Relaxed structures from a DFT study of Sc in place of Al at the 180° domain wall on (10-10) in wurtzite AlN

They can include metastable forms and reference structures, such as a clean host or a free molecule. Learned potentials proposed many of the starting structures, and made any amorphous part.

The defect with the wall at one place (Al215N216Sc), relaxed in r2SCAN+rVV10:
432
Lattice="14.9181 0 0 0 12.4148 0 -0.0006 1.5534 24.2525" pbc="T T T"
N 2.723 2.243 0.942
Al 4.643 2.243 0.948
N 7.695 2.243 0.942
Al 9.614 2.242 0.947
N 12.667 2.243 0.94
Al 14.587 2.243 0.946
N 2.724 5.346 0.941
Al 4.643 5.346 0.948
N 7.695 5.346 0.941
Al 9.614 5.346 0.947
N 12.666 5.346 0.939
Al 14.586 5.346 0.944
N 2.723 8.45 0.941
Al 4.643 8.45 0.948
N 12.667 8.45 0.94
Al 14.587 8.45 0.945
N 7.695 8.45 0.941
Al 9.614 8.45 0.947
N 2.723 11.554 0.942
Al 4.643 11.554 0.948
N 7.695 11.554 0.941
Al 9.614 11.554 0.947
N 12.667 11.554 0.94
Al 14.587 11.554 0.946
N 0.253 0.691 1.811
Al 2.14 0.691 1.804
N 5.226 0.691 1.815
Al 7.113 0.691 1.804
N 10.197 0.691 1.815
Al 12.085 0.691 1.803
N 0.253 3.796 1.81
Al 2.141 3.795 1.803
N 5.226 3.795 1.815
Al 7.113 3.794 1.804
N 10.197 3.795 1.814
Al 12.085 3.795 1.802
N 0.253 6.897 1.81
Al 2.141 6.898 1.803
N 5.226 6.898 1.815
Al 7.113 6.898 1.804
N 10.197 6.898 1.814
Al 12.085 6.898 1.802
N 0.253 10.001 1.811
Al 2.14 10.002 1.803
N 5.226 10.002 1.815
Al 7.113 10.002 1.804
N 10.197 10.002 1.815
Al 12.085 10.002 1.803
N 2.731 0.691 3.602
Al 4.626 0.691 3.608
N 7.703 0.691 3.603
Al 9.598 0.691 3.608
N 12.676 0.691 3.601
Al 14.571 0.692 3.604
N 2.732 3.796 3.6
Al 4.626 3.795 3.608
N 7.703 3.795 3.603
Al 9.598 3.795 3.608
N 12.675 3.796 3.6
Al 14.57 3.797 3.602
N 2.732 6.897 3.6
Al 4.626 6.898 3.608
N 7.703 6.898 3.603
Al 9.598 6.898 3.608
N 12.675 6.897 3.6
Al 14.57 6.896 3.602
N 2.731 10.001 3.602
Al 4.626 10.002 3.608
N 7.703 10.002 3.603
Al 9.598 10.002 3.608
N 12.676 10.001 3.601
Al 14.571 10.001 3.603
N 0.245 2.247 4.486
Al 2.144 2.245 4.492
N 5.218 2.243 4.497
Al 7.116 2.243 4.496
N 10.188 2.243 4.497
Al 12.087 2.244 4.492
N 0.244 5.346 4.495
Al 2.143 5.346 4.495
N 5.217 5.346 4.499
Al 7.116 5.346 4.497
N 10.189 5.346 4.499
Al 12.088 5.346 4.495
N 0.245 8.445 4.486
Al 2.143 8.448 4.492
N 5.218 8.45 4.497
Al 7.116 8.45 4.496
N 10.188 8.45 4.497
Al 12.087 8.449 4.492
N 0.244 11.554 4.489
Al 2.143 11.554 4.494
N 5.217 11.554 4.498
Al 7.115 11.554 4.496
N 10.19 11.554 4.498
Al 12.089 11.554 4.494
N 2.732 2.247 6.285
Al 4.629 2.244 6.29
N 7.703 2.244 6.29
Al 9.6 2.244 6.29
N 12.673 2.246 6.285
Al 14.571 2.252 6.274
N 2.73 5.347 6.288
Al 4.627 5.347 6.291
N 7.703 5.347 6.29
Al 9.6 5.347 6.291
N 12.675 5.347 6.288
Al 14.573 5.347 6.288
N 2.732 8.446 6.285
Al 4.629 8.449 6.29
N 7.703 8.449 6.29
Al 9.6 8.449 6.29
N 12.673 8.447 6.285
Al 14.571 8.441 6.274
N 2.729 11.554 6.288
Al 4.627 11.554 6.29
N 7.703 11.554 6.289
Al 9.599 11.554 6.29
N 12.675 11.554 6.288
Al 14.575 11.554 6.28
N 0.245 0.706 7.151
Al 2.142 0.696 7.176
N 5.218 0.691 7.183
Al 7.113 0.691 7.182
N 10.186 0.692 7.185
Al 12.084 0.693 7.178
N 0.243 3.796 7.182
Al 2.141 3.795 7.183
N 5.216 3.795 7.186
Al 7.114 3.795 7.185
N 10.188 3.795 7.186
Al 12.085 3.795 7.183
N 0.243 6.897 7.182
Al 2.141 6.898 7.183
N 5.216 6.898 7.186
Al 7.114 6.898 7.185
N 10.188 6.898 7.186
Al 12.085 6.898 7.183
N 0.245 9.987 7.152
Al 2.142 9.997 7.176
N 5.218 10.002 7.183
Al 7.113 10.002 7.182
N 10.186 10.001 7.185
Al 12.084 10 7.178
Al 14.575 0.706 8.936
Al 14.575 9.988 8.936
N 2.743 0.704 8.968
Al 4.636 0.697 8.976
N 7.693 0.692 8.977
Al 9.591 0.693 8.977
N 12.673 0.693 8.972
N 2.728 3.797 8.976
Al 4.627 3.797 8.979
N 7.703 3.796 8.977
Al 9.601 3.795 8.98
N 12.674 3.795 8.976
Al 14.574 3.796 8.975
N 2.728 6.897 8.976
Al 4.627 6.897 8.979
N 7.703 6.898 8.977
Al 9.601 6.898 8.98
N 12.674 6.899 8.976
Al 14.574 6.898 8.975
N 2.743 9.99 8.968
Al 4.636 9.996 8.976
N 7.693 10.002 8.977
Al 9.591 10 8.977
N 12.673 10.001 8.972
N 0.291 11.554 9.715
Al 2.162 11.554 9.829
N 0.241 2.242 9.874
Al 2.142 2.244 9.87
N 5.219 2.247 9.874
Al 7.11 2.246 9.867
N 10.183 2.242 9.877
Al 12.081 2.243 9.867
N 0.241 5.347 9.871
Al 2.138 5.347 9.869
N 5.216 5.347 9.875
Al 7.111 5.347 9.868
N 10.187 5.347 9.875
Al 12.082 5.347 9.866
Al 2.142 8.449 9.87
N 5.219 8.447 9.874
Al 7.11 8.448 9.867
N 0.241 8.452 9.874
N 10.183 8.452 9.877
Al 12.081 8.451 9.867
N 5.203 11.554 9.879
Al 7.105 11.554 9.872
N 10.167 11.554 9.865
Al 12.059 11.554 9.853
N 7.699 2.244 11.663
Al 9.585 2.247 11.676
N 12.677 2.247 11.662
N 2.752 2.257 11.66
Al 4.634 2.251 11.673
Al 14.568 2.286 11.681
N 2.741 5.347 11.662
Al 4.627 5.347 11.675
N 7.71 5.347 11.662
Al 9.596 5.347 11.675
N 12.675 5.347 11.661
Al 14.564 5.347 11.67
N 2.752 8.436 11.661
Al 4.634 8.443 11.673
N 7.699 8.449 11.663
Al 9.585 8.447 11.676
N 12.677 8.447 11.662
Al 14.568 8.409 11.68
N 2.684 11.554 11.669
Al 4.602 11.554 11.676
N 7.705 11.554 11.663
Al 9.599 11.554 11.676
N 12.571 11.554 11.662
Sc 14.632 11.555 11.681
N 0.235 3.822 12.543
Al 2.154 3.801 12.535
N 5.211 3.798 12.543
Al 7.128 3.798 12.535
N 10.174 3.796 12.542
Al 12.092 3.798 12.533
N 0.235 6.872 12.543
Al 2.155 6.893 12.535
N 5.211 6.896 12.543
Al 7.128 6.896 12.535
N 10.174 6.898 12.542
Al 12.092 6.896 12.533
N 5.192 10.005 12.542
Al 7.122 10.004 12.533
Al 12.065 9.989 12.535
N 5.192 13.104 12.542
Al 7.122 13.104 12.533
Al 12.065 13.119 12.535
N 0.285 0.832 12.62
N 0.284 9.862 12.619
Al 2.182 9.967 12.564
N 10.151 9.993 12.55
Al 2.182 13.142 12.564
N 10.151 13.116 12.55
Al 0.334 3.798 14.422
N 2.255 3.793 14.415
Al 5.311 3.798 14.421
N 7.23 3.797 14.413
Al 10.277 3.795 14.421
N 12.198 3.795 14.412
Al 0.334 6.897 14.422
N 2.255 6.901 14.415
Al 5.311 6.896 14.421
N 7.23 6.897 14.413
Al 10.277 6.899 14.421
N 12.198 6.899 14.412
N 2.288 10.003 14.443
Al 5.304 10.001 14.423
N 7.223 10.001 14.411
Al 10.269 10.002 14.427
N 12.192 10.001 14.413
N 2.288 13.106 14.443
Al 5.304 13.108 14.423
N 7.223 13.108 14.411
Al 10.269 13.107 14.427
N 12.192 13.108 14.413
Al 0.368 9.976 14.465
Al 0.368 13.133 14.465
N 4.733 2.249 15.294
Al 7.806 2.244 15.278
N 9.694 2.246 15.293
Al 12.781 2.244 15.279
Al 2.848 2.253 15.293
N 14.67 2.258 15.315
Al 2.836 5.347 15.279
N 4.724 5.347 15.291
Al 7.811 5.347 15.279
N 9.698 5.347 15.29
Al 12.782 5.347 15.277
N 14.67 5.347 15.294
Al 2.848 8.442 15.293
N 4.733 8.445 15.294
N 9.694 8.448 15.293
N 14.67 8.437 15.315
Al 7.806 8.45 15.278
Al 12.781 8.45 15.279
Al 2.857 11.555 15.3
N 4.739 11.554 15.298
Al 7.802 11.555 15.277
N 9.69 11.555 15.292
Al 12.785 11.555 15.27
N 14.681 11.555 15.286
N 2.248 2.247 17.087
Al 5.327 2.245 17.088
N 7.221 2.244 17.079
Al 10.295 2.245 17.085
N 12.19 2.245 17.078
Al 0.352 2.252 17.1
Al 0.35 5.347 17.087
N 2.246 5.347 17.079
Al 5.324 5.347 17.085
N 7.219 5.347 17.077
Al 10.296 5.347 17.084
N 12.191 5.347 17.077
Al 0.352 8.443 17.099
N 2.248 8.447 17.087
Al 5.327 8.45 17.088
Al 10.295 8.45 17.085
N 12.19 8.45 17.078
N 7.221 8.451 17.079
Al 0.352 11.555 17.09
N 2.248 11.555 17.09
Al 5.329 11.555 17.09
N 7.222 11.555 17.08
Al 10.297 11.555 17.083
N 12.194 11.555 17.072
Al 2.835 3.799 17.977
N 4.734 3.797 17.977
Al 7.807 3.796 17.971
N 9.705 3.796 17.975
Al 12.778 3.796 17.972
N 14.677 3.8 17.984
Al 2.835 6.896 17.977
N 4.734 6.898 17.977
Al 7.807 6.899 17.971
N 9.705 6.898 17.975
Al 12.778 6.898 17.972
N 14.677 6.894 17.984
Al 2.836 10.001 17.978
N 4.734 10.002 17.976
Al 7.809 10.003 17.972
N 9.707 10.003 17.974
Al 12.779 10.003 17.969
N 14.678 10.002 17.977
Al 2.835 13.108 17.978
N 4.734 13.107 17.977
Al 7.809 13.107 17.972
N 9.707 13.106 17.974
Al 12.779 13.107 17.969
N 14.678 13.107 17.977
Al 0.347 3.798 19.774
N 2.246 3.797 19.77
Al 5.321 3.796 19.77
N 7.219 3.796 19.765
Al 10.292 3.796 19.768
N 12.19 3.796 19.766
Al 0.347 6.897 19.774
N 2.246 6.898 19.77
Al 5.321 6.899 19.77
N 7.219 6.899 19.765
Al 10.292 6.899 19.768
N 12.19 6.899 19.766
Al 0.347 10.003 19.771
N 2.246 10.002 19.77
Al 5.321 10.003 19.77
N 7.219 10.003 19.765
Al 10.293 10.003 19.768
N 12.192 10.003 19.764
Al 0.347 13.107 19.771
N 2.246 13.107 19.77
Al 5.321 13.107 19.77
N 7.219 13.107 19.765
Al 10.293 13.107 19.768
N 12.192 13.106 19.764
Al 2.837 2.244 20.658
N 4.733 2.244 20.662
Al 7.81 2.244 20.655
N 9.705 2.244 20.661
Al 12.782 2.244 20.654
N 14.677 2.244 20.663
Al 2.838 5.347 20.659
N 4.733 5.347 20.663
Al 7.81 5.347 20.655
N 9.704 5.347 20.661
Al 12.781 5.347 20.656
N 14.677 5.347 20.666
Al 2.837 8.45 20.657
N 4.733 8.451 20.662
Al 7.81 8.451 20.655
N 9.705 8.451 20.66
Al 12.782 8.451 20.654
N 14.677 8.451 20.662
Al 2.837 11.555 20.657
N 4.733 11.555 20.662
Al 7.81 11.555 20.655
N 9.705 11.555 20.66
Al 12.782 11.555 20.654
N 14.678 11.555 20.662
N 7.211 2.244 22.448
N 12.183 2.244 22.448
N 7.211 5.348 22.449
N 12.182 5.347 22.449
N 7.211 8.451 22.448
N 12.183 8.452 22.447
N 7.211 11.555 22.448
N 12.183 11.555 22.447
Al 0.35 2.244 22.46
N 2.238 2.244 22.451
Al 5.323 2.244 22.46
Al 10.295 2.244 22.459
Al 0.35 5.348 22.462
N 2.238 5.348 22.451
Al 5.324 5.348 22.461
Al 10.295 5.348 22.459
Al 0.35 8.451 22.46
N 2.238 8.451 22.45
Al 5.323 8.451 22.46
Al 10.295 8.451 22.459
Al 0.35 11.555 22.46
N 2.238 11.555 22.45
Al 5.323 11.555 22.46
Al 10.295 11.555 22.459
Al 2.822 3.796 23.318
N 4.742 3.796 23.323
Al 7.794 3.796 23.316
N 9.713 3.796 23.322
Al 12.766 3.796 23.315
N 14.685 3.795 23.322
Al 2.822 6.9 23.317
N 4.742 6.899 23.323
Al 7.794 6.9 23.316
N 9.713 6.9 23.322
Al 12.765 6.9 23.314
N 14.685 6.9 23.32
Al 2.821 10.003 23.317
N 4.742 10.003 23.322
Al 7.794 10.003 23.316
N 9.714 10.003 23.322
Al 12.766 10.003 23.315
N 14.686 10.003 23.321
Al 2.821 13.107 23.317
N 4.742 13.107 23.323
Al 7.794 13.107 23.316
N 9.713 13.107 23.322
Al 12.766 13.107 23.315
N 14.686 13.107 23.321

The defect with the wall at one place (Al215N216Sc), relaxed in r2SCAN+rVV10:
432
Lattice="14.9181 0 0 0 12.4148 0 -0.0006 1.5534 24.2525" pbc="T T T"
N 2.723 2.242 0.941
Al 4.643 2.243 0.948
N 7.695 2.242 0.941
Al 9.614 2.242 0.947
N 12.667 2.243 0.941
Al 14.587 2.243 0.946
N 2.724 5.346 0.94
Al 4.643 5.346 0.947
N 7.695 5.346 0.941
Al 9.614 5.346 0.947
N 12.667 5.346 0.94
Al 14.587 5.346 0.944
N 2.723 8.45 0.941
Al 4.643 8.45 0.947
N 7.695 8.45 0.941
Al 9.614 8.45 0.947
N 12.667 8.45 0.94
Al 14.587 8.449 0.946
N 2.723 11.554 0.941
Al 4.643 11.554 0.948
N 7.695 11.554 0.941
Al 9.615 11.554 0.947
N 12.667 11.554 0.941
Al 14.587 11.553 0.946
N 0.253 0.691 1.811
Al 2.141 0.691 1.803
N 5.226 0.691 1.815
Al 7.113 0.691 1.804
N 10.198 0.691 1.815
Al 12.085 0.691 1.803
N 0.253 3.796 1.81
Al 2.141 3.795 1.802
N 5.226 3.795 1.814
Al 7.114 3.794 1.804
N 10.197 3.795 1.814
Al 12.085 3.795 1.802
N 0.253 6.897 1.81
Al 2.141 6.897 1.802
N 5.226 6.898 1.814
Al 7.114 6.898 1.804
N 10.197 6.898 1.814
Al 12.085 6.898 1.802
N 0.253 10.001 1.811
Al 2.141 10.002 1.803
N 5.226 10.002 1.815
Al 7.114 10.002 1.804
N 10.198 10.002 1.815
Al 12.086 10.002 1.803
N 2.732 0.691 3.602
Al 4.627 0.691 3.608
N 7.704 0.691 3.603
Al 9.599 0.691 3.608
N 12.677 0.691 3.601
Al 14.572 0.692 3.604
N 2.733 3.796 3.6
Al 4.627 3.795 3.608
N 7.704 3.795 3.603
Al 9.599 3.795 3.608
N 12.676 3.796 3.6
Al 14.571 3.797 3.602
N 2.733 6.897 3.6
Al 4.627 6.898 3.608
N 7.704 6.898 3.603
Al 9.599 6.898 3.608
N 12.676 6.897 3.6
Al 14.571 6.895 3.602
N 2.732 10.001 3.601
Al 4.627 10.002 3.608
N 7.704 10.002 3.603
Al 9.599 10.002 3.608
N 12.676 10.001 3.601
Al 14.572 10.001 3.604
N 0.246 2.248 4.486
Al 2.145 2.245 4.492
N 5.219 2.243 4.497
Al 7.117 2.243 4.496
N 10.189 2.243 4.497
Al 12.088 2.244 4.493
N 0.245 5.346 4.496
Al 2.145 5.346 4.495
N 5.218 5.346 4.498
Al 7.117 5.346 4.497
N 10.19 5.346 4.499
Al 12.089 5.346 4.496
N 0.246 8.445 4.486
Al 2.145 8.448 4.492
N 5.219 8.449 4.497
Al 7.117 8.45 4.496
N 10.189 8.45 4.497
Al 12.088 8.449 4.493
N 0.245 11.554 4.489
Al 2.144 11.554 4.494
N 5.218 11.554 4.497
Al 7.117 11.554 4.496
N 10.191 11.554 4.498
Al 12.09 11.554 4.495
N 2.734 2.247 6.284
Al 4.63 2.244 6.289
N 7.704 2.244 6.29
Al 9.601 2.244 6.29
N 12.674 2.246 6.286
Al 14.572 2.253 6.274
N 2.731 5.347 6.288
Al 4.629 5.346 6.29
N 7.704 5.347 6.29
Al 9.601 5.346 6.292
N 12.676 5.347 6.289
Al 14.574 5.347 6.288
N 2.734 8.446 6.284
Al 4.63 8.449 6.289
N 7.704 8.449 6.29
Al 9.601 8.449 6.29
N 12.674 8.447 6.286
Al 14.572 8.44 6.274
N 2.731 11.554 6.288
Al 4.629 11.554 6.29
N 7.704 11.554 6.289
Al 9.601 11.554 6.29
N 12.677 11.554 6.288
Al 14.577 11.554 6.28
N 0.246 0.706 7.151
Al 2.144 0.696 7.176
N 5.22 0.691 7.182
Al 7.115 0.691 7.183
N 10.188 0.692 7.185
Al 12.085 0.693 7.18
N 0.244 3.796 7.183
Al 2.143 3.796 7.183
N 5.218 3.795 7.186
Al 7.116 3.795 7.186
N 10.19 3.795 7.187
Al 12.087 3.795 7.185
N 0.244 6.897 7.183
Al 2.143 6.898 7.183
N 5.218 6.898 7.186
Al 7.116 6.898 7.186
N 10.19 6.898 7.187
Al 12.087 6.898 7.185
N 0.246 9.987 7.151
Al 2.144 9.997 7.176
N 5.22 10.002 7.182
Al 7.115 10.002 7.183
N 10.188 10.001 7.185
Al 12.085 10 7.18
Al 14.575 0.707 8.933
Al 14.575 9.987 8.934
N 2.746 0.704 8.966
Al 4.637 0.698 8.974
N 7.695 0.692 8.978
Al 9.592 0.693 8.975
N 12.675 0.692 8.973
N 2.73 3.797 8.976
Al 4.628 3.797 8.978
N 7.705 3.796 8.978
Al 9.602 3.795 8.979
N 12.676 3.794 8.978
Al 14.574 3.796 8.976
N 2.73 6.896 8.976
Al 4.628 6.897 8.978
N 7.705 6.898 8.978
Al 9.602 6.898 8.979
N 12.676 6.899 8.978
Al 14.574 6.898 8.976
N 2.746 9.989 8.966
Al 4.637 9.996 8.974
N 7.695 10.002 8.978
Al 9.592 10 8.975
N 12.675 10.001 8.973
N 0.294 11.554 9.711
Al 2.167 11.554 9.829
N 0.244 2.241 9.876
Al 2.146 2.245 9.873
N 5.221 2.247 9.873
Al 7.114 2.246 9.873
N 10.186 2.242 9.876
Al 12.085 2.242 9.874
N 0.243 5.347 9.874
Al 2.142 5.347 9.874
N 5.218 5.347 9.876
Al 7.115 5.347 9.874
N 10.189 5.347 9.875
Al 12.086 5.347 9.873
Al 2.146 8.449 9.873
N 5.221 8.446 9.874
Al 7.114 8.447 9.873
N 0.244 8.453 9.876
N 10.186 8.452 9.876
Al 12.085 8.451 9.874
N 5.205 11.554 9.879
Al 7.11 11.554 9.877
N 10.169 11.554 9.864
Al 12.062 11.554 9.859
Al 4.638 2.25 11.667
N 7.695 2.244 11.668
Al 9.592 2.247 11.67
N 12.674 2.246 11.668
N 2.746 2.258 11.662
Al 14.576 2.283 11.678
N 2.735 5.347 11.666
Al 4.632 5.347 11.67
N 7.703 5.347 11.667
Al 9.601 5.347 11.669
N 12.671 5.347 11.666
Al 14.571 5.347 11.668
N 2.746 8.436 11.662
Al 4.638 8.444 11.667
N 7.694 8.45 11.668
Al 9.592 8.447 11.67
N 12.674 8.448 11.668
Al 14.576 8.411 11.678
N 2.674 11.554 11.668
Al 4.606 11.554 11.67
N 7.702 11.554 11.668
Al 9.609 11.554 11.67
N 12.569 11.554 11.667
Sc 14.641 11.554 11.669
N 0.294 0.829 12.65
N 0.246 3.821 12.571
Al 2.14 3.801 12.561
N 5.219 3.798 12.568
Al 7.112 3.797 12.561
N 10.186 3.796 12.566
Al 12.08 3.797 12.56
N 0.246 6.873 12.571
Al 2.14 6.893 12.561
N 5.219 6.896 12.568
Al 7.112 6.897 12.561
N 10.186 6.898 12.566
Al 12.08 6.896 12.56
N 0.293 9.865 12.649
Al 2.164 9.965 12.583
N 5.204 10.005 12.565
Al 7.107 10.005 12.558
N 10.168 9.992 12.572
Al 12.059 9.991 12.566
Al 2.164 13.144 12.583
N 5.205 13.103 12.565
Al 7.107 13.104 12.558
N 10.169 13.116 12.572
Al 12.059 13.118 12.566
N 2.736 3.795 14.357
Al 4.626 3.796 14.366
N 7.711 3.796 14.355
Al 9.598 3.796 14.366
N 12.682 3.796 14.353
Al 14.572 3.8 14.371
N 2.736 6.899 14.357
Al 4.626 6.898 14.366
N 7.711 6.898 14.355
Al 9.598 6.898 14.366
N 12.682 6.898 14.353
Al 14.572 6.894 14.371
N 2.751 9.999 14.374
Al 4.634 10.001 14.374
N 7.703 10.002 14.355
Al 9.589 10 14.369
N 12.681 9.999 14.357
Al 14.571 9.974 14.403
N 2.751 13.11 14.374
Al 4.634 13.108 14.374
N 7.703 13.107 14.355
Al 9.589 13.109 14.369
N 12.681 13.109 14.357
Al 14.571 13.135 14.403
Al 2.153 2.248 15.236
N 5.211 2.247 15.232
Al 7.128 2.246 15.225
N 10.177 2.244 15.232
Al 12.097 2.247 15.226
N 0.234 5.347 15.239
Al 2.153 5.347 15.227
N 5.207 5.347 15.231
Al 7.127 5.347 15.224
N 10.181 5.347 15.23
Al 12.101 5.347 15.224
Al 2.153 8.446 15.236
N 5.211 8.447 15.232
Al 7.128 8.448 15.225
N 10.177 8.45 15.232
Al 12.097 8.447 15.226
N 0.234 11.555 15.231
Al 2.159 11.555 15.228
N 5.212 11.554 15.234
Al 7.128 11.554 15.226
N 10.176 11.554 15.229
Al 12.097 11.554 15.222
N 0.232 2.264 15.264
N 0.232 8.43 15.264
N 2.259 2.245 17.113
Al 5.308 2.244 17.11
N 7.228 2.244 17.103
Al 10.278 2.244 17.11
N 12.198 2.245 17.104
Al 0.339 2.251 17.13
Al 0.335 5.347 17.116
N 2.256 5.347 17.106
Al 5.308 5.347 17.109
N 7.228 5.347 17.102
Al 10.28 5.347 17.109
N 12.2 5.347 17.102
Al 0.339 8.444 17.129
N 2.259 8.449 17.113
Al 5.308 8.45 17.11
Al 10.278 8.45 17.11
N 12.198 8.449 17.104
N 7.228 8.451 17.103
Al 0.336 11.555 17.114
N 2.254 11.555 17.107
Al 5.31 11.555 17.111
N 7.23 11.555 17.104
Al 10.279 11.555 17.108
N 12.199 11.555 17.101
Al 2.839 3.797 17.971
N 4.726 3.796 17.979
Al 7.809 3.796 17.965
N 9.697 3.796 17.977
Al 12.781 3.796 17.968
N 14.669 3.8 17.99
Al 2.839 6.897 17.971
N 4.726 6.898 17.979
Al 7.809 6.898 17.965
N 9.697 6.898 17.977
Al 12.781 6.898 17.968
N 14.668 6.894 17.989
Al 2.839 10.003 17.969
N 4.726 10.003 17.978
Al 7.81 10.002 17.966
N 9.697 10.003 17.977
Al 12.781 10.002 17.965
N 14.669 10.003 17.981
Al 2.839 13.106 17.969
N 4.726 13.106 17.978
Al 7.81 13.107 17.966
N 9.697 13.106 17.977
Al 12.781 13.107 17.965
N 14.669 13.106 17.981
Al 0.349 3.798 19.78
N 2.246 3.796 19.769
Al 5.323 3.796 19.774
N 7.219 3.796 19.765
Al 10.294 3.796 19.773
N 12.189 3.796 19.766
Al 0.349 6.897 19.78
N 2.246 6.898 19.769
Al 5.323 6.899 19.774
N 7.219 6.899 19.765
Al 10.294 6.899 19.773
N 12.189 6.899 19.766
Al 0.349 10.004 19.776
N 2.246 10.003 19.767
Al 5.323 10.003 19.773
N 7.218 10.003 19.765
Al 10.294 10.003 19.772
N 12.19 10.003 19.764
Al 0.349 13.106 19.776
N 2.246 13.106 19.768
Al 5.323 13.107 19.773
N 7.218 13.107 19.765
Al 10.294 13.107 19.772
N 12.19 13.107 19.765
Al 2.836 2.244 20.655
N 4.732 2.244 20.661
Al 7.808 2.244 20.653
N 9.704 2.244 20.66
Al 12.78 2.244 20.653
N 14.677 2.243 20.663
Al 2.837 5.347 20.657
N 4.733 5.347 20.662
Al 7.808 5.347 20.653
N 9.704 5.347 20.661
Al 12.78 5.347 20.655
N 14.676 5.347 20.667
Al 2.836 8.451 20.655
N 4.732 8.451 20.661
Al 7.808 8.451 20.653
N 9.704 8.451 20.66
Al 12.78 8.451 20.653
N 14.677 8.452 20.663
Al 2.836 11.555 20.655
N 4.732 11.555 20.661
Al 7.808 11.555 20.653
N 9.704 11.555 20.66
Al 12.78 11.555 20.653
N 14.677 11.555 20.663
N 2.238 2.244 22.45
N 7.211 2.244 22.448
N 12.183 2.244 22.448
N 7.211 5.347 22.449
N 12.182 5.347 22.449
N 2.238 8.451 22.45
N 7.211 8.451 22.448
N 12.182 8.452 22.448
N 2.238 11.555 22.45
N 7.211 11.555 22.448
N 12.183 11.555 22.448
Al 0.35 2.244 22.462
Al 5.323 2.244 22.46
Al 10.295 2.244 22.46
Al 0.35 5.347 22.463
N 2.238 5.348 22.451
Al 5.324 5.347 22.461
Al 10.295 5.347 22.46
Al 0.35 8.452 22.461
Al 5.324 8.451 22.46
Al 10.295 8.451 22.459
Al 0.35 11.555 22.461
Al 5.323 11.555 22.46
Al 10.295 11.555 22.46
Al 2.822 3.795 23.317
N 4.742 3.795 23.322
Al 7.793 3.795 23.316
N 9.713 3.795 23.322
Al 12.765 3.796 23.316
N 14.686 3.795 23.322
Al 2.822 6.9 23.316
N 4.742 6.9 23.322
Al 7.793 6.9 23.316
N 9.713 6.9 23.322
Al 12.765 6.9 23.314
N 14.685 6.9 23.321
Al 2.821 10.003 23.316
N 4.742 10.003 23.322
Al 7.793 10.003 23.316
N 9.713 10.003 23.322
Al 12.766 10.003 23.315
N 14.686 10.003 23.321
Al 2.821 13.107 23.316
N 4.741 13.107 23.322
Al 7.793 13.107 23.316
N 9.713 13.107 23.322
Al 12.766 13.107 23.315
N 14.686 13.107 23.322
